Relaxed structures from a DFT study of interstitial O at the coincidence interface of Si-terminated NiSi2(111) with Si-terminated 3C-SiC(111)

They can include metastable forms and reference structures, such as a clean host or a free molecule. Learned potentials proposed many of the starting structures, and made any amorphous part.

A periodic cell (C52Ni36OSi124), relaxed in r2SCAN with the first 53 atoms held:
213
Lattice="11.424 0 0 -5.712 9.8935 0 0 0 22.908" pbc="T T T"
Ni 3.898 2.085 0.01
Ni 7.672 2.325 0.01
Ni 5.577 5.473 0.01
Ni 0.246 2.235 0.47
Ni -3.891 8.561 0.47
Ni 3.656 8.981 0.47
Ni -1.801 5.4 0.63
Ni 1.938 5.625 0.63
Ni -0.126 8.751 0.63
Si 2.005 0.93 0.915
Si 9.618 1.262 0.915
Si 5.524 7.69 0.915
Si 5.745 1.11 0.989
Si 3.809 4.361 0.989
Si 7.593 4.412 0.989
Si 0.129 4.414 1.189
Si -1.945 7.572 1.189
Si 1.827 7.79 1.189
Si -5.708 9.89 19.834
Si 3.042 0.821 20.099
Si 6.178 1.5 20.095
Si 9.194 2.215 20.099
Si 0.776 2.957 20.073
Si 3.931 3.791 20.095
Si 7.038 4.592 20.095
Si -1.379 5.365 20.126
Si 1.758 6.009 20.126
Si 4.911 6.846 20.099
Si -3.531 7.741 20.073
Si -0.368 8.403 20.126
Si 2.766 9.079 20.073
C 9.785 0.465 20.57
C 1.231 1.185 20.57
C 6.131 8.233 20.57
C 4.431 2.074 20.747
C 7.415 2.792 20.747
C -1.005 3.548 20.674
C 2.133 4.172 20.678
C 5.301 5.017 20.747
C -3.157 5.958 20.678
C 0.004 6.592 20.711
C 3.144 7.24 20.674
C -2.128 8.987 20.674
C 1.035 9.646 20.678
Si -5.708 9.89 22.236
Si 5.716 3.294 22.285
Si -1.512 3.404 22.504
Si 1.989 3.573 22.499
Si -3.604 6.383 22.499
Si 3.522 6.873 22.504
Si -1.999 9.499 22.504
Si 1.626 9.821 22.499
Si 0.004 6.592 22.613
Si 3.834 2.189 2.423
Si 7.633 2.237 2.422
Si 5.689 5.506 2.426
Si 0.047 2.221 2.692
Si -3.819 8.777 2.688
Si 3.786 8.849 2.69
Si -1.864 5.496 2.819
Si 1.904 5.558 2.819
Si -0.028 8.792 2.816
Ni 5.74 1.154 3.324
Ni 3.837 4.376 3.328
Ni 7.577 4.407 3.331
Ni 2.002 1.119 3.371
Ni 9.478 1.194 3.38
Ni 5.674 7.639 3.37
Ni 0.032 4.408 3.56
Ni -1.923 7.698 3.55
Ni 1.898 7.75 3.558
Si 0.007 0.024 4.055
Si 5.715 3.309 4.07
Si 3.839 0.015 4.202
Si 7.611 0.059 4.202
Si -1.903 3.34 4.203
Si 1.944 3.304 4.194
Si 3.792 6.599 4.181
Si 7.592 6.59 4.181
Si 0.001 6.619 4.312
Si 1.924 1.142 5.728
Si 5.707 1.129 5.663
Si 9.503 1.148 5.734
Si 3.822 4.447 5.663
Si 7.639 4.412 5.667
Si 5.717 7.718 5.721
Si 0.022 4.422 5.849
Si -1.917 7.729 5.84
Si 1.894 7.756 5.847
Ni 0.007 0.045 6.318
Ni 5.722 3.323 6.349
Ni 3.827 0.014 6.542
Ni 7.544 0.032 6.548
Ni -1.867 3.353 6.543
Ni 1.942 3.397 6.528
Ni -3.757 6.577 6.51
Ni 3.771 6.644 6.505
Ni -0.011 6.636 6.64
Si 3.843 2.233 7.114
Si 5.708 5.515 7.06
Si 7.62 2.257 7.152
Si 0.045 2.149 7.347
Si -3.9 8.827 7.312
Si 3.863 8.926 7.298
Si -1.884 5.513 7.416
Si 1.894 5.582 7.408
Si -0.028 8.816 7.444
Si 5.745 3.338 8.674
Si 1.937 3.385 8.835
Si 3.756 6.828 8.828
Si 7.52 0.08 8.899
Si -1.803 3.326 8.882
Si -3.778 6.553 8.865
Si -1.971 9.816 8.88
Si -0.033 6.641 8.993
Ni 5.662 5.541 9.242
Ni 3.876 2.18 9.309
Ni 7.618 2.311 9.359
Ni -3.897 8.7 9.62
Ni 3.747 9.005 9.612
Ni 0.174 2.267 9.695
Ni -1.84 5.424 9.812
Ni 1.923 5.751 9.829
Si 3.817 4.516 9.867
Ni -0.168 8.784 9.862
Si 0.004 0.036 10.319
Si 2.18 1.058 10.324
Si 5.777 1.211 10.267
Si 9.442 1.409 10.325
Si 7.464 4.439 10.258
Si 5.525 7.512 10.319
Si 0.162 4.408 10.463
Si -2.097 7.605 10.466
Si 1.896 7.988 10.457
O 4.052 3.628 11.197
Si -1.33 5.291 12.44
Si 1.798 6.043 12.422
Si -0.434 8.399 12.434
Si 2.999 0.816 12.613
Si 6.099 1.482 12.606
Si 9.211 2.163 12.592
Si 0.794 3.098 12.569
Si 7.07 4.533 12.586
Si 4.93 6.875 12.591
Si -3.39 7.631 12.585
Si 2.602 9.004 12.588
Si 5.714 9.88 12.651
Si 3.964 3.781 12.796
C 0.011 6.584 13.048
C 9.636 0.4 13.213
C 1.257 1.32 13.224
C 7.457 2.733 13.171
C -0.962 3.513 13.175
C 2.185 4.302 13.193
C 5.314 5.072 13.203
C -3.047 5.823 13.172
C 3.133 7.273 13.172
C 6.252 8.119 13.211
C -2.161 8.95 13.186
C 0.873 9.61 13.186
C 4.367 2.009 13.277
Si 0.006 6.585 15.001
Si 9.648 0.452 15.089
Si 1.294 1.293 15.099
Si 4.385 2.001 15.147
Si 7.468 2.756 15.085
Si -0.92 3.537 15.062
Si 2.171 4.313 15.095
Si 5.305 5.078 15.109
Si -3.05 5.828 15.073
Si 3.099 7.304 15.062
Si 6.204 8.11 15.09
Si -2.169 8.9 15.072
Si 0.879 9.607 15.083
C 4.85 0.238 15.726
C 7.901 0.978 15.697
C -0.481 1.771 15.658
C 2.618 2.544 15.714
C 5.718 3.285 15.707
C 8.774 4.047 15.693
C 0.409 4.815 15.666
C 3.524 5.553 15.701
C 6.628 6.337 15.703
C -1.733 7.109 15.661
C 1.332 7.824 15.662
C 4.413 8.57 15.654
C -3.921 9.406 15.659
Si -0.478 1.771 17.532
Si 4.414 8.579 17.53
Si -3.927 9.41 17.534
Si 4.843 0.246 17.61
Si 7.909 0.976 17.589
Si 2.611 2.546 17.6
Si 5.719 3.29 17.605
Si 8.78 4.048 17.592
Si 0.41 4.815 17.581
Si 3.525 5.564 17.597
Si 6.626 6.347 17.593
Si -1.735 7.117 17.578
Si 1.335 7.826 17.579
C 5.715 9.885 18.007
C 3.085 0.791 18.194
C 6.154 1.508 18.209
C 9.193 2.261 18.189
C 0.822 3.032 18.172
C 3.956 3.801 18.207
C 7.04 4.56 18.207
C -1.341 5.338 18.21
C 1.756 6.048 18.21
C 4.869 6.816 18.189
C -3.485 7.655 18.17
C -0.404 8.369 18.216
C 2.674 9.077 18.168

A periodic cell (C52Ni36OSi124), relaxed in r2SCAN with the first 53 atoms held:
213
Lattice="11.424 0 0 -5.712 9.8935 0 0 0 22.908" pbc="T T T"
Ni 3.898 2.085 0.01
Ni 7.672 2.325 0.01
Ni 5.577 5.473 0.01
Ni 0.246 2.235 0.47
Ni -3.891 8.561 0.47
Ni 3.656 8.981 0.47
Ni -1.801 5.4 0.63
Ni 1.938 5.625 0.63
Ni -0.126 8.751 0.63
Si 2.005 0.93 0.915
Si 9.618 1.262 0.915
Si 5.524 7.69 0.915
Si 5.745 1.11 0.989
Si 3.809 4.361 0.989
Si 7.593 4.412 0.989
Si 0.129 4.414 1.189
Si -1.945 7.572 1.189
Si 1.827 7.79 1.189
Si -5.708 9.89 19.834
Si 3.042 0.821 20.099
Si 6.178 1.5 20.095
Si 9.194 2.215 20.099
Si 0.776 2.957 20.073
Si 3.931 3.791 20.095
Si 7.038 4.592 20.095
Si -1.379 5.365 20.126
Si 1.758 6.009 20.126
Si 4.911 6.846 20.099
Si -3.531 7.741 20.073
Si -0.368 8.403 20.126
Si 2.766 9.079 20.073
C 9.785 0.465 20.57
C 1.231 1.185 20.57
C 6.131 8.233 20.57
C 4.431 2.074 20.747
C 7.415 2.792 20.747
C -1.005 3.548 20.674
C 2.133 4.172 20.678
C 5.301 5.017 20.747
C -3.157 5.958 20.678
C 0.004 6.592 20.711
C 3.144 7.24 20.674
C -2.128 8.987 20.674
C 1.035 9.646 20.678
Si -5.708 9.89 22.236
Si 5.716 3.294 22.285
Si -1.512 3.404 22.504
Si 1.989 3.573 22.499
Si -3.604 6.383 22.499
Si 3.522 6.873 22.504
Si -1.999 9.499 22.504
Si 1.626 9.821 22.499
Si 0.004 6.592 22.613
Si 3.888 2.209 2.418
Si 7.689 2.251 2.434
Si 5.745 5.523 2.432
Si 0.13 2.241 2.684
Si -3.744 8.8 2.682
Si 3.869 8.871 2.685
Si -1.797 5.506 2.822
Si 1.981 5.572 2.812
Si 0.032 8.816 2.812
Ni 2.07 1.135 3.342
Ni 5.795 1.179 3.339
Ni 3.909 4.388 3.335
Ni 9.584 1.222 3.357
Ni 7.647 4.423 3.351
Ni 5.765 7.678 3.366
Ni 0.112 4.414 3.541
Ni -1.864 7.713 3.539
Ni 1.977 7.775 3.526
Si 0.108 0.052 4.094
Si 7.715 0.099 4.133
Si 5.79 3.336 4.101
Si 3.888 6.628 4.142
Si 3.896 0.028 4.192
Si 2.022 3.308 4.18
Si -1.817 3.36 4.215
Si -3.758 6.611 4.213
Si 0.074 6.633 4.247
Si 2.071 1.182 5.712
Si 5.819 1.166 5.674
Si 9.687 1.205 5.713
Si 7.746 4.441 5.696
Si 3.954 4.471 5.668
Si 5.878 7.765 5.73
Si 0.155 4.442 5.824
Si -1.827 7.743 5.824
Si 2.04 7.798 5.791
Ni 0.196 0.096 6.391
Ni 7.754 0.107 6.426
Ni 5.837 3.358 6.402
Ni 3.941 6.693 6.438
Ni 3.925 0.02 6.524
Ni 2.072 3.407 6.498
Ni 0.107 6.661 6.529
Ni -1.723 3.394 6.561
Ni -3.655 6.597 6.565
Si 3.956 2.246 7.146
Si 7.749 2.301 7.138
Si 5.813 5.542 7.159
Si 2.062 5.601 7.227
Si 0.166 8.888 7.218
Si 4.013 8.953 7.214
Si 0.22 2.222 7.446
Si -1.746 5.572 7.418
Si -3.741 8.824 7.46
Si 7.779 0.201 8.762
Si 2.164 3.431 8.834
Si 5.833 3.354 8.753
Si 0.154 6.732 8.82
Si 4 6.873 8.76
Si -1.663 3.393 8.889
Si -3.65 6.555 8.931
Si -1.805 9.842 8.884
Ni 4.003 2.176 9.342
Ni 7.766 2.386 9.351
Ni 5.775 5.526 9.369
Ni 2.195 5.763 9.433
Ni 0.184 8.922 9.463
Ni 4.035 9.124 9.476
Ni 0.411 2.416 9.92
Ni -1.649 5.526 9.858
Ni -3.649 8.589 9.921
Si 5.929 1.252 10.22
Si 4.009 4.336 10.228
Si 2.171 8.146 10.24
Si 9.609 1.464 10.316
Si 7.644 4.465 10.271
Si 0.292 4.583 10.329
Si 0.2 0.083 10.377
Si 2.364 1.073 10.398
Si 5.661 7.546 10.369
Si -1.564 7.769 10.453
O 1.33 5.626 11.176
Si -1.39 5.321 12.466
Si -3.531 7.7 12.528
Si 2.552 8.979 12.539
Si 2.987 0.804 12.649
Si 6.089 1.466 12.565
Si 9.197 2.156 12.569
Si 0.791 2.988 12.552
Si 3.928 3.843 12.574
Si 7.061 4.538 12.566
Si 4.893 6.87 12.583
Si -0.554 8.306 12.588
Si 5.684 9.87 12.684
Si 1.673 5.974 12.756
C -0.962 3.518 13.133
C -3.098 5.875 13.14
C 0.811 9.565 13.149
C 9.589 0.384 13.2
C 4.352 2.049 13.179
C 7.443 2.724 13.152
C 2.15 4.231 13.246
C 5.3 5.072 13.163
C -0.067 6.553 13.229
C 3.053 7.237 13.158
C -2.247 8.932 13.234
C 1.241 1.279 13.277
C 6.164 8.123 13.266
Si -0.932 3.537 15.046
Si 9.611 0.442 15.08
Si 1.271 1.273 15.129
Si 4.368 2.025 15.09
Si 7.447 2.752 15.064
Si 2.164 4.256 15.124
Si 5.277 5.061 15.079
Si -3.09 5.846 15.062
Si -0.053 6.568 15.11
Si 3.062 7.295 15.076
Si 6.158 8.102 15.12
Si -2.224 8.891 15.104
Si 0.844 9.593 15.069
C 4.818 0.246 15.697
C 7.868 0.97 15.682
C -0.512 1.764 15.653
C 2.611 2.514 15.731
C 5.7 3.282 15.688
C 8.753 4.052 15.665
C 0.394 4.789 15.698
C 3.502 5.537 15.693
C 6.592 6.328 15.7
C -1.784 7.107 15.709
C 1.3 7.819 15.685
C 4.369 8.563 15.664
C -3.962 9.392 15.695
Si -0.499 1.768 17.531
Si 4.389 8.576 17.538
Si 4.826 0.25 17.597
Si 7.889 0.973 17.582
Si 2.607 2.531 17.608
Si 5.705 3.286 17.592
Si 8.765 4.048 17.579
Si 0.399 4.798 17.598
Si 3.513 5.557 17.595
Si 6.604 6.338 17.592
Si -1.765 7.113 17.604
Si 1.32 7.827 17.593
Si -3.95 9.402 17.554
C 5.693 9.883 18.011
C 3.074 0.781 18.2
C 6.14 1.507 18.203
C 9.175 2.26 18.182
C 0.813 3.018 18.177
C 3.947 3.795 18.206
C 7.027 4.555 18.201
C -1.354 5.332 18.215
C 1.745 6.043 18.213
C 4.852 6.812 18.189
C -3.509 7.648 18.183
C -0.422 8.371 18.215
C 2.656 9.078 18.174

A slab (C52Ni36OSi124, net moment 1 μB), relaxed in r2SCAN with the first 53 atoms held:
213
Lattice="11.424 0 0 -5.712 9.8935 0 0 0 33.66" pbc="T T F"
Si -5.708 9.89 13.763
Si 3.042 0.821 14.028
Si 6.178 1.5 14.024
Si 9.194 2.215 14.028
Si 0.776 2.957 14.002
Si 3.931 3.791 14.024
Si 7.038 4.592 14.024
Si 4.911 6.846 14.028
Si -3.531 7.741 14.002
Si 2.766 9.078 14.002
Si -1.379 5.365 14.056
Si 1.758 6.009 14.056
Si -0.368 8.403 14.056
C 9.785 0.465 14.499
C 1.231 1.185 14.499
C 6.131 8.232 14.499
C -1.005 3.548 14.603
C 2.133 4.172 14.607
C -3.157 5.958 14.607
C 0.004 6.592 14.64
C 3.144 7.24 14.603
C -2.128 8.987 14.603
C 1.035 9.646 14.607
C 4.431 2.074 14.676
C 7.415 2.792 14.676
C 5.301 5.017 14.676
Si 5.716 3.294 16.214
Si -5.708 9.89 16.165
Si -1.512 3.404 16.433
Si 1.989 3.573 16.428
Si -3.604 6.382 16.428
Si 3.522 6.873 16.433
Si -1.999 9.499 16.433
Si 1.626 9.821 16.428
Si 0.004 6.592 16.542
Ni 3.898 2.085 16.847
Ni 7.672 2.324 16.847
Ni 5.577 5.473 16.847
Ni 0.246 2.234 17.307
Ni -3.891 8.561 17.307
Ni 3.656 8.981 17.307
Ni -1.802 5.4 17.468
Ni 1.938 5.625 17.468
Ni -0.126 8.751 17.468
Si 2.005 0.93 17.752
Si 5.745 1.109 17.826
Si 9.618 1.262 17.752
Si 3.809 4.361 17.826
Si 7.593 4.412 17.826
Si 5.524 7.69 17.752
Si 0.129 4.414 18.026
Si -1.945 7.572 18.026
Si 1.827 7.79 18.026
O 1.168 8.463 5.341
Si 3.1 0.763 6.471
Si 9.193 2.283 6.476
Si 0.882 3.04 6.491
Si 3.955 3.799 6.533
Si 7.035 4.571 6.531
Si -1.304 5.344 6.498
Si 1.765 6.043 6.502
Si 4.829 6.844 6.499
Si -3.464 7.596 6.457
Si -0.143 8.4 6.522
Si 2.361 9.019 6.519
Si 5.686 9.869 6.451
Si 6.147 1.524 6.621
C 9.564 0.437 6.944
C -2.071 8.863 6.948
C 1.308 1.25 7.045
C 6.177 8.111 7.045
C 4.382 2.033 7.129
C 7.465 2.804 7.128
C -0.885 3.547 7.061
C 2.199 4.287 7.112
C 5.273 5.076 7.106
C -3.059 5.835 7.095
C 0.031 6.593 7.104
C 3.055 7.334 7.084
C 0.856 9.731 7.359
Si 9.628 0.473 8.924
Si 1.315 1.263 8.947
Si 6.172 8.111 8.949
Si -2.141 8.874 8.933
Si 4.383 2.028 9.031
Si 7.474 2.792 9.03
Si -0.887 3.55 8.966
Si 2.19 4.305 9.008
Si 5.278 5.073 9.01
Si -3.06 5.838 8.999
Si 0.011 6.59 9.01
Si 3.071 7.336 8.989
Si 0.872 9.664 9.158
C -0.468 1.761 9.518
C 4.396 8.599 9.541
C -3.912 9.382 9.519
C 2.618 2.533 9.611
C 5.711 3.297 9.631
C 8.795 4.064 9.615
C 0.429 4.813 9.611
C 3.513 5.572 9.615
C 6.608 6.345 9.6
C -1.738 7.11 9.603
C 4.816 0.258 9.663
C 7.926 1.02 9.655
C 1.326 7.848 9.65
Si -0.471 1.766 11.424
Si 4.412 8.595 11.434
Si -3.924 9.402 11.424
Si 4.819 0.257 11.543
Si 7.93 0.997 11.533
Si 2.609 2.541 11.508
Si 5.714 3.296 11.527
Si 8.791 4.058 11.517
Si 0.418 4.812 11.517
Si 3.522 5.572 11.517
Si 6.616 6.354 11.501
Si -1.742 7.124 11.514
Si 1.338 7.833 11.539
C -5.702 9.886 11.919
C 3.072 0.791 12.12
C 6.154 1.513 12.134
C 9.21 2.273 12.119
C 0.823 3.026 12.091
C 3.949 3.804 12.128
C 7.041 4.567 12.127
C -1.336 5.345 12.143
C 4.864 6.827 12.106
C -3.492 7.657 12.093
C 2.68 9.089 12.104
C 1.757 6.05 12.151
C -0.411 8.378 12.152
Si 3.834 2.168 19.266
Si 7.634 2.227 19.265
Si 5.683 5.487 19.267
Si 0.053 2.203 19.525
Si -3.82 8.746 19.526
Si 3.783 8.829 19.525
Si -1.874 5.469 19.664
Si 1.917 5.528 19.664
Si -0.03 8.782 19.665
Ni 1.984 1.079 20.2
Ni 5.744 1.16 20.189
Ni 9.501 1.172 20.198
Ni 3.85 4.338 20.189
Ni 7.551 4.387 20.188
Ni 5.662 7.634 20.198
Ni 0.034 4.371 20.397
Ni -1.937 7.677 20.397
Ni 1.912 7.732 20.396
Si -5.71 9.891 20.92
Si 3.844 0.014 21.035
Si 7.625 0.059 21.031
Si 1.953 3.26 21.033
Si 9.492 3.317 21.034
Si 3.806 6.557 21.035
Si 7.563 6.57 21.031
Si 5.714 3.297 21.052
Si 0.002 6.594 21.107
Si 1.947 1.104 22.548
Si 5.729 1.139 22.55
Si 9.506 1.128 22.547
Si 7.584 4.386 22.549
Si 5.704 7.662 22.547
Si 3.844 4.369 22.55
Si 0.016 4.388 22.673
Si -1.909 7.694 22.674
Si 1.916 7.707 22.673
Ni 0.006 0.001 23.247
Ni 3.842 0.021 23.363
Ni 7.617 0.034 23.366
Ni 1.942 3.289 23.367
Ni 5.719 3.299 23.413
Ni 9.496 3.314 23.362
Ni 0.008 6.597 23.415
Ni 3.818 6.563 23.363
Ni 7.598 6.574 23.365
Si 0.003 2.195 24.094
Si -3.806 8.8 24.093
Si 3.819 8.796 24.094
Si 3.822 2.199 24.183
Si 7.618 2.21 24.182
Si -1.914 5.501 24.162
Si 1.915 5.483 24.163
Si 5.711 5.49 24.183
Si 0.015 8.808 24.162
Si 0.006 0.002 25.658
Si 3.828 0.015 25.733
Si 7.614 0.019 25.734
Si 1.929 3.299 25.735
Si 9.509 3.304 25.732
Si 3.818 6.58 25.733
Si 7.612 6.583 25.732
Si 5.718 3.3 25.767
Si 0.006 6.598 25.767
Ni 0.004 2.195 26.367
Ni -1.905 5.498 26.441
Ni 1.914 5.493 26.444
Ni -3.806 8.801 26.366
Ni 0.009 8.802 26.442
Ni 3.819 8.798 26.368
Ni 3.817 2.2 26.472
Ni 7.622 2.203 26.471
Ni 5.716 5.498 26.471
Si 1.896 1.094 27.111
Si 9.539 1.093 27.111
Si 0.003 4.383 27.125
Si -1.911 7.707 27.124
Si 1.925 7.702 27.125
Si 5.718 7.713 27.111
Si 5.72 1.101 27.174
Si 3.813 4.397 27.175
Si 7.62 4.401 27.173

A slab (C52Ni36OSi124, net moment 1.1 μB), relaxed in r2SCAN with the first 53 atoms held:
213
Lattice="11.424 0 0 -5.712 9.8935 0 0 0 33.66" pbc="T T F"
Si -5.708 9.89 13.763
Si 3.042 0.821 14.028
Si 6.178 1.5 14.024
Si 9.194 2.215 14.028
Si 0.776 2.957 14.002
Si 3.931 3.791 14.024
Si 7.038 4.592 14.024
Si 4.911 6.846 14.028
Si -3.531 7.741 14.002
Si 2.766 9.078 14.002
Si -1.379 5.365 14.056
Si 1.758 6.009 14.056
Si -0.368 8.403 14.056
C 9.785 0.465 14.499
C 1.231 1.185 14.499
C 6.131 8.232 14.499
C -1.005 3.548 14.603
C 2.133 4.172 14.607
C -3.157 5.958 14.607
C 0.004 6.592 14.64
C 3.144 7.24 14.603
C -2.128 8.987 14.603
C 1.035 9.646 14.607
C 4.431 2.074 14.676
C 7.415 2.792 14.676
C 5.301 5.017 14.676
Si 5.716 3.294 16.214
Si -5.708 9.89 16.165
Si -1.512 3.404 16.433
Si 1.989 3.573 16.428
Si -3.604 6.382 16.428
Si 3.522 6.873 16.433
Si -1.999 9.499 16.433
Si 1.626 9.821 16.428
Si 0.004 6.592 16.542
Ni 3.898 2.085 16.847
Ni 7.672 2.324 16.847
Ni 5.577 5.473 16.847
Ni 0.246 2.234 17.307
Ni -3.891 8.561 17.307
Ni 3.656 8.981 17.307
Ni -1.802 5.4 17.468
Ni 1.938 5.625 17.468
Ni -0.126 8.751 17.468
Si 2.005 0.93 17.752
Si 5.745 1.109 17.826
Si 9.618 1.262 17.752
Si 3.809 4.361 17.826
Si 7.593 4.412 17.826
Si 5.524 7.69 17.752
Si 0.129 4.414 18.026
Si -1.945 7.572 18.026
Si 1.827 7.79 18.026
O -1.423 5.349 4.805
Si -1.313 5.317 6.348
Si 0.004 0.005 6.497
Si 3.076 0.744 6.499
Si 6.148 1.506 6.513
Si 9.264 2.297 6.496
Si 0.871 3.053 6.504
Si 3.942 3.785 6.514
Si 1.733 6.084 6.512
Si 4.831 6.862 6.501
Si -3.51 7.593 6.5
Si -0.429 8.34 6.512
Si 2.638 9.129 6.497
Si 7.058 4.574 6.837
C 9.663 0.505 7.077
C 1.324 1.272 7.077
C 4.395 2.018 7.099
C 7.477 2.798 7.079
C -0.874 3.567 7.09
C 2.199 4.314 7.095
C 5.289 5.063 7.069
C -3.073 5.831 7.115
C -0.01 6.578 7.101
C 3.072 7.344 7.08
C 6.154 8.118 7.075
C -2.189 8.859 7.073
C 0.88 9.632 7.097
Si 9.669 0.499 8.974
Si 1.317 1.274 8.975
Si 4.39 2.02 9.008
Si 7.481 2.783 9.034
Si -0.875 3.556 8.973
Si 2.189 4.312 8.999
Si 5.277 5.073 9.033
Si -3.061 5.842 9.03
Si 0.005 6.588 8.988
Si 3.072 7.347 8.98
Si 6.16 8.119 8.977
Si -2.185 8.872 8.976
Si 0.879 9.624 9
C 4.838 0.246 9.609
C 7.91 1.001 9.603
C -0.452 1.783 9.564
C 2.632 2.541 9.606
C 5.714 3.291 9.622
C 8.795 4.059 9.622
C 0.436 4.819 9.616
C 3.518 5.575 9.606
C 6.602 6.346 9.616
C -1.744 7.107 9.616
C 1.324 7.849 9.612
C 4.393 8.604 9.562
C -3.933 9.391 9.56
Si -0.464 1.775 11.445
Si 4.408 8.596 11.446
Si -3.933 9.406 11.445
Si 4.836 0.253 11.514
Si 7.914 0.988 11.509
Si 2.617 2.544 11.506
Si 5.714 3.292 11.527
Si 8.79 4.053 11.522
Si 0.422 4.814 11.517
Si 3.524 5.575 11.517
Si 6.613 6.355 11.515
Si -1.743 7.119 11.521
Si 1.334 7.842 11.515
C -5.708 9.889 11.931
C 3.083 0.789 12.109
C 6.153 1.511 12.126
C 9.202 2.265 12.111
C 0.832 3.031 12.099
C 3.953 3.806 12.126
C 7.04 4.565 12.128
C -1.335 5.341 12.145
C 1.759 6.058 12.141
C 4.861 6.828 12.111
C -3.493 7.656 12.099
C -0.41 8.378 12.143
C 2.673 9.09 12.097
Si 3.833 2.166 19.267
Si 7.633 2.225 19.266
Si 5.682 5.485 19.267
Si 0.052 2.2 19.525
Si -3.821 8.743 19.526
Si 3.782 8.826 19.526
Si -1.875 5.466 19.664
Si 1.915 5.526 19.664
Si -0.031 8.779 19.665
Ni 1.983 1.076 20.2
Ni 5.742 1.157 20.189
Ni 9.499 1.169 20.199
Ni 3.849 4.335 20.189
Ni 7.55 4.385 20.188
Ni 5.66 7.631 20.198
Ni 0.033 4.368 20.397
Ni -1.938 7.673 20.397
Ni 1.91 7.729 20.397
Si 5.713 9.889 20.92
Si 3.843 0.011 21.035
Si 7.624 0.055 21.031
Si 1.952 3.257 21.032
Si 9.491 3.314 21.034
Si 3.805 6.554 21.036
Si 7.562 6.567 21.031
Si 5.712 3.294 21.051
Si 0.001 6.591 21.107
Si 1.945 1.099 22.548
Si 5.727 1.134 22.55
Si 9.504 1.123 22.547
Si 7.582 4.382 22.549
Si 5.703 7.658 22.547
Si 3.842 4.364 22.55
Si 0.014 4.383 22.674
Si -1.911 7.689 22.674
Si 1.914 7.702 22.674
Ni -5.708 9.89 23.247
Ni 3.84 0.016 23.363
Ni 7.614 0.029 23.367
Ni 1.94 3.284 23.367
Ni 5.717 3.294 23.413
Ni 9.494 3.309 23.361
Ni 0.006 6.592 23.415
Ni 3.816 6.558 23.363
Ni 7.596 6.569 23.365
Si 0 2.19 24.094
Si -3.808 8.795 24.093
Si 3.818 8.791 24.094
Si 3.82 2.194 24.183
Si 7.616 2.204 24.182
Si -1.916 5.496 24.161
Si 1.913 5.478 24.163
Si 5.709 5.485 24.182
Si 0.013 8.803 24.162
Si 3.826 0.009 25.733
Si 7.612 0.013 25.734
Si 1.927 3.293 25.735
Si 9.507 3.298 25.732
Si 3.816 6.574 25.733
Si 7.609 6.576 25.732
Si -5.708 9.89 25.658
Si 5.716 3.294 25.767
Si 0.004 6.591 25.767
Ni 0.002 2.189 26.367
Ni -1.907 5.492 26.441
Ni 1.911 5.486 26.443
Ni -3.808 8.794 26.366
Ni 0.007 8.795 26.442
Ni 3.817 8.791 26.368
Ni 3.814 2.193 26.471
Ni 7.62 2.197 26.471
Ni 5.714 5.491 26.471
Si 1.894 1.087 27.111
Si 9.537 1.087 27.111
Si 0.001 4.377 27.125
Si -1.913 7.7 27.124
Si 1.923 7.696 27.125
Si 5.716 7.706 27.111
Si 5.718 1.095 27.174
Si 3.811 4.391 27.175
Si 7.618 4.394 27.173
